Relaxed structures from a DFT study of these cases:
- the reaction HfCl2* + 2 F* → Hf vacancy + HfF2Cl2(g) at a top Hf atom (originally bonded to 5 F and 1 O) on amorphous HfO2 with 6.7 F per nm²
- the reaction HfCl* + F* + HCl(g) → HfCl2* + HF(g) at a top Hf atom (originally bonded to 5 F and 1 O) on amorphous HfO2 with 6.7 F per nm²
- the reaction HfCl* + F* + SiCl4(g) → HfCl2* + SiFCl3(g) at a top Hf atom (originally bonded to 5 F and 1 O) on amorphous HfO2 with 6.7 F per nm²
- the reaction Hf* + 4 F* + 2 SiCl4(g) → Hf vacancy + HfF2Cl2(g) + 2 SiFCl3(g) at a top Hf atom (originally bonded to 5 F and 1 O) on amorphous HfO2 with 6.7 F per nm²
- a top Hf atom (originally bonded to 5 F and 1 O) carrying 2 Cl (the surface has 2 F fewer) on amorphous HfO2 with 6.7 F per nm²
- the reaction Hf* + 4 F* + 2 HCl(g) → Hf vacancy + HfF2Cl2(g) + 2 HF(g) at a top Hf atom (originally bonded to 5 F and 1 O) on amorphous HfO2 with 6.7 F per nm²
- a top Hf atom (originally bonded to 5 F and 1 O) carrying 1 Cl (the surface has 1 F fewer) on amorphous HfO2 with 6.7 F per nm²
- the reaction Hf* + 4 F* → Hf vacancy + HfF4(g) at a top Hf atom (originally bonded to 5 F and 1 O) on amorphous HfO2 with 6.7 F per nm²

They can include metastable forms and reference structures, such as a clean host or a free molecule. Learned potentials proposed many of the starting structures, and made any amorphous part.

A slab (Cl2F6H6Hf28O55), relaxed in r2SCAN+rVV10 with the first 49 atoms held:
97
Lattice="11.0452 0 0 -0.3012 10.8186 0 0 0 32.5" pbc="T T F"
H 3.936 6.808 6
O 4.147 7.473 6.655
H 0.503 1.544 7.021
H 2.618 3.776 7.005
O 1.034 0.885 7.479
O 1.971 3.436 7.627
H 6.892 8.544 7.691
O 1.544 9.102 7.869
O 9.528 8.735 8.066
Hf 3.057 7.979 8.209
H 4.377 10.627 8.22
O 2.018 6.307 8.3
O 4.565 9.685 8.312
O 6.901 8.257 8.61
Hf -0.088 9.996 8.559
O 10.165 4.413 8.75
Hf 2.333 1.742 8.914
O 4.261 1.958 8.916
Hf 1.026 4.792 8.981
H 6.879 6.044 8.958
O 9.872 0.572 9.287
O 6.962 5.309 9.578
O 7.571 2.533 9.751
Hf 8.725 8.243 9.782
O 1.72 0.124 9.932
Hf 5.617 9.168 10.042
O 1.548 3.061 10.13
Hf 8.717 4.309 10.109
O 3.958 7.954 10.117
Hf 5.618 2.347 10.356
O 9.403 6.454 10.389
O 10.53 9.066 10.431
O 5.564 0.263 10.567
Hf 8.797 1.012 10.78
O 7.66 9.826 10.836
O 0.983 5.385 10.872
O 5.046 4.194 10.951
O 6.887 7.56 10.973
O 9.74 2.813 11.216
Hf 6.206 5.764 11.69
O 1.466 8.172 11.661
Hf 0.733 10.249 11.7
Hf -0.152 6.857 11.828
Hf 0.517 3.438 11.92
O 7.726 4.499 11.956
O 4.279 2.079 12.061
O 6.846 1.814 12.203
Hf 3.387 7.977 12.179
O 5.192 9.052 12.168
O 9.952 0.19 12.265
O 0.981 1.499 12.354
O 4.18 6.139 12.361
Hf 5.175 0.321 12.645
O 10.289 5.042 12.607
O 2.773 10.193 12.582
Hf 7.391 8.691 12.743
Hf 4.039 3.952 12.822
O 9.405 8.125 12.822
O 2.053 4.092 13.188
O 6.864 6.833 13.391
O 6.72 10.455 13.506
Hf 7.401 3.184 13.6
O 5.777 4.367 13.645
O 0.416 9.902 13.73
O 0.407 6.855 13.919
Hf 10.743 1.063 13.998
O -0.051 3.148 14.238
O 2.976 8.088 14.234
O 8.807 1.778 14.338
O 4.463 0.106 14.542
O 3.781 2.72 14.62
Hf 10.28 5.142 14.593
O 8.285 4.748 14.784
Hf 10.138 8.618 14.773
Hf 2.231 10.104 14.752
O 7.844 8.667 14.934
O 1.538 1.184 15.038
O 6.423 1.888 14.959
Hf 1.885 3.319 15.125
Hf 7.802 0.222 15.178
Hf 7.5 6.622 15.273
O 3.264 5.146 15.394
Hf 1.905 6.847 15.4
O 9.518 10.512 15.353
O 9.501 6.834 15.601
F 5.432 6.835 15.675
O 0.812 5.037 15.834
Hf 4.69 1.563 15.914
O 0.954 8.612 15.854
F 3.074 10.777 16.617
F 6.433 0.166 16.717
F 5.348 3.545 16.719
Hf 4.529 5.405 16.885
F 3.154 7.05 17.058
Cl 2.729 2.728 17.458
Cl 7.045 5.854 17.654
F 4.066 5.253 18.711

A slab (Cl2F6H6Hf28O55), relaxed in r2SCAN+rVV10 with the first 49 atoms held:
97
Lattice="11.0452 0 0 -0.3012 10.8186 0 0 0 32.5" pbc="T T F"
H 3.936 6.808 6
O 4.147 7.473 6.655
H 0.503 1.544 7.021
H 2.618 3.776 7.005
O 1.034 0.885 7.479
O 1.971 3.436 7.627
H 6.892 8.544 7.691
O 1.544 9.102 7.869
O 9.528 8.735 8.066
Hf 3.057 7.979 8.209
H 4.377 10.627 8.22
O 2.018 6.307 8.3
O 4.565 9.685 8.312
O 6.901 8.257 8.61
Hf -0.088 9.996 8.559
O 10.165 4.413 8.75
Hf 2.333 1.742 8.914
O 4.261 1.958 8.916
Hf 1.026 4.792 8.981
H 6.879 6.044 8.958
O 9.872 0.572 9.287
O 6.962 5.309 9.578
O 7.571 2.533 9.751
Hf 8.725 8.243 9.782
O 1.72 0.124 9.932
Hf 5.617 9.168 10.042
O 1.548 3.061 10.13
Hf 8.717 4.309 10.109
O 3.958 7.954 10.117
Hf 5.618 2.347 10.356
O 9.403 6.454 10.389
O 10.53 9.066 10.431
O 5.564 0.263 10.567
Hf 8.797 1.012 10.78
O 7.66 9.826 10.836
O 0.983 5.385 10.872
O 5.046 4.194 10.951
O 6.887 7.56 10.973
O 9.74 2.813 11.216
Hf 6.206 5.764 11.69
O 1.466 8.172 11.661
Hf 0.733 10.249 11.7
Hf -0.152 6.857 11.828
Hf 0.517 3.438 11.92
O 7.726 4.499 11.956
O 4.279 2.079 12.061
O 6.846 1.814 12.203
Hf 3.387 7.977 12.179
O 5.192 9.052 12.168
O 9.955 0.184 12.264
O 4.184 6.138 12.345
O 0.984 1.498 12.361
Hf 5.162 0.314 12.637
O 10.295 5.049 12.601
O 2.765 10.204 12.566
Hf 7.391 8.706 12.745
Hf 4.061 3.971 12.844
O 9.403 8.116 12.804
O 2.067 4.037 13.188
O 6.806 6.847 13.433
O 6.72 10.467 13.482
Hf 7.433 3.165 13.591
O 5.811 4.35 13.61
O 0.423 9.915 13.737
O 0.37 6.884 13.941
Hf 10.752 1.067 14.002
O -0.073 3.156 14.215
O 2.976 8.129 14.227
O 8.822 1.735 14.322
O 4.472 0.029 14.54
Hf 10.265 5.152 14.581
O 3.831 2.751 14.768
O 8.304 4.708 14.765
Hf 10.121 8.594 14.768
Hf 2.222 10.083 14.759
O 7.885 8.709 14.878
O 6.466 1.872 14.96
O 1.528 1.24 15.093
Hf 1.881 3.317 15.104
O 3.395 5.341 15.141
Hf 7.852 0.153 15.163
Hf 7.393 6.553 15.272
Hf 1.927 6.827 15.385
O 9.563 10.505 15.375
O 9.398 6.816 15.613
O 0.834 5.041 15.765
Hf 4.806 1.459 15.916
O 0.99 8.633 15.85
F 6.263 5.033 16.291
Cl 5.476 7.599 16.521
F 3.348 0.106 16.661
F 6.48 0.117 16.703
Hf 4.289 5.037 16.919
F 2.675 3.648 17.046
F 5.038 3.049 17.24
F 2.754 6.537 17.251
Cl 4.622 5.399 19.233

A slab (Cl2F6H6Hf28O55), relaxed in r2SCAN+rVV10 with the first 49 atoms held:
97
Lattice="11.0452 0 0 -0.3012 10.8186 0 0 0 32.5" pbc="T T F"
H 3.936 6.808 6
O 4.147 7.473 6.655
H 0.503 1.544 7.021
H 2.618 3.776 7.005
O 1.034 0.885 7.479
O 1.971 3.436 7.627
H 6.892 8.544 7.691
O 1.544 9.102 7.869
O 9.528 8.735 8.066
Hf 3.057 7.979 8.209
H 4.377 10.627 8.22
O 2.018 6.307 8.3
O 4.565 9.685 8.312
O 6.901 8.257 8.61
Hf -0.088 9.996 8.559
O 10.165 4.413 8.75
Hf 2.333 1.742 8.914
O 4.261 1.958 8.916
Hf 1.026 4.792 8.981
H 6.879 6.044 8.958
O 9.872 0.572 9.287
O 6.962 5.309 9.578
O 7.571 2.533 9.751
Hf 8.725 8.243 9.782
O 1.72 0.124 9.932
Hf 5.617 9.168 10.042
O 1.548 3.061 10.13
Hf 8.717 4.309 10.109
O 3.958 7.954 10.117
Hf 5.618 2.347 10.356
O 9.403 6.454 10.389
O 10.53 9.066 10.431
O 5.564 0.263 10.567
Hf 8.797 1.012 10.78
O 7.66 9.826 10.836
O 0.983 5.385 10.872
O 5.046 4.194 10.951
O 6.887 7.56 10.973
O 9.74 2.813 11.216
Hf 6.206 5.764 11.69
O 1.466 8.172 11.661
Hf 0.733 10.249 11.7
Hf -0.152 6.857 11.828
Hf 0.517 3.438 11.92
O 7.726 4.499 11.956
O 4.279 2.079 12.061
O 6.846 1.814 12.203
Hf 3.387 7.977 12.179
O 5.192 9.052 12.168
O 9.947 0.19 12.267
O 0.977 1.499 12.355
O 4.175 6.145 12.358
Hf 5.165 0.324 12.648
O 10.292 5.042 12.612
O 2.768 10.194 12.585
Hf 7.387 8.697 12.746
Hf 4.031 3.957 12.802
O 9.405 8.125 12.822
O 2.046 4.105 13.201
O 6.868 6.835 13.389
O 6.704 10.456 13.523
Hf 7.386 3.189 13.604
O 5.77 4.388 13.626
O 0.41 9.898 13.733
O 0.41 6.852 13.927
Hf 10.732 1.065 13.999
O 2.97 8.085 14.237
O 8.796 1.786 14.338
O -0.047 3.142 14.252
O 4.442 0.127 14.548
O 3.795 2.739 14.539
Hf 10.29 5.131 14.599
O 8.289 4.744 14.785
Hf 10.123 8.62 14.773
Hf 2.224 10.112 14.756
O 7.847 8.657 14.932
O 1.531 1.177 15.034
O 6.405 1.92 14.978
Hf 1.913 3.303 15.136
Hf 7.78 0.247 15.188
Hf 7.501 6.616 15.268
Hf 1.894 6.862 15.407
O 9.501 10.517 15.352
O 3.273 5.139 15.463
O 9.504 6.828 15.604
F 5.44 6.848 15.674
O 0.83 5.026 15.842
Hf 4.632 1.609 15.91
O 0.948 8.613 15.865
F 3.355 0.007 16.633
F 6.414 0.18 16.719
F 5.253 3.555 16.765
F 2.9 2.615 16.862
Hf 4.512 5.452 16.915
F 3.197 7.126 17.039
Cl 7.025 5.845 17.665
Cl 3.695 5.015 19.068

A slab (Cl2F6H6Hf28O55), relaxed in r2SCAN+rVV10 with the first 49 atoms held:
97
Lattice="11.0452 0 0 -0.3012 10.8186 0 0 0 32.5" pbc="T T F"
H 3.936 6.808 6
O 4.147 7.473 6.655
H 0.503 1.544 7.021
H 2.618 3.776 7.005
O 1.034 0.885 7.479
O 1.971 3.436 7.627
H 6.892 8.544 7.691
O 1.544 9.102 7.869
O 9.528 8.735 8.066
Hf 3.057 7.979 8.209
H 4.377 10.627 8.22
O 2.018 6.307 8.3
O 4.565 9.685 8.312
O 6.901 8.257 8.61
Hf -0.088 9.996 8.559
O 10.165 4.413 8.75
Hf 2.333 1.742 8.914
O 4.261 1.958 8.916
Hf 1.026 4.792 8.981
H 6.879 6.044 8.958
O 9.872 0.572 9.287
O 6.962 5.309 9.578
O 7.571 2.533 9.751
Hf 8.725 8.243 9.782
O 1.72 0.124 9.932
Hf 5.617 9.168 10.042
O 1.548 3.061 10.13
Hf 8.717 4.309 10.109
O 3.958 7.954 10.117
Hf 5.618 2.347 10.356
O 9.403 6.454 10.389
O 10.53 9.066 10.431
O 5.564 0.263 10.567
Hf 8.797 1.012 10.78
O 7.66 9.826 10.836
O 0.983 5.385 10.872
O 5.046 4.194 10.951
O 6.887 7.56 10.973
O 9.74 2.813 11.216
Hf 6.206 5.764 11.69
O 1.466 8.172 11.661
Hf 0.733 10.249 11.7
Hf -0.152 6.857 11.828
Hf 0.517 3.438 11.92
O 7.726 4.499 11.956
O 4.279 2.079 12.061
O 6.846 1.814 12.203
Hf 3.387 7.977 12.179
O 5.192 9.052 12.168
O 9.945 0.196 12.267
O 0.98 1.503 12.355
O 4.175 6.145 12.358
O 10.29 5.043 12.609
O 2.763 10.188 12.585
Hf 5.174 0.327 12.651
Hf 7.389 8.693 12.745
Hf 4.029 3.955 12.796
O 9.406 8.126 12.819
O 2.048 4.12 13.217
O 6.874 6.832 13.387
O 6.709 10.454 13.516
Hf 7.382 3.189 13.602
O 5.766 4.388 13.621
O 0.404 9.908 13.729
O 0.411 6.848 13.932
Hf 10.73 1.069 13.999
O -0.049 3.144 14.244
O 2.96 8.076 14.243
O 8.793 1.79 14.345
O 4.429 0.122 14.541
O 3.797 2.77 14.555
Hf 10.282 5.131 14.597
O 8.282 4.741 14.789
Hf 10.117 8.623 14.773
Hf 2.214 10.104 14.754
O 6.388 1.897 14.937
O 7.836 8.657 14.934
O 1.53 1.188 15.039
Hf 1.908 3.306 15.147
Hf 7.774 0.247 15.184
Hf 7.495 6.614 15.269
O 9.495 10.52 15.35
Hf 1.882 6.86 15.419
O 3.259 5.19 15.574
O 9.502 6.829 15.602
F 5.459 6.761 15.679
O 0.813 5.018 15.843
O 0.919 8.627 15.848
Hf 4.629 1.595 15.908
F 3.344 0.011 16.632
F 6.397 0.202 16.716
F 5.34 3.468 16.785
F 2.92 2.633 16.873
Hf 4.575 5.353 16.992
Cl 3.194 7.442 17.553
Cl 7.063 5.837 17.7
F 3.943 4.815 18.693
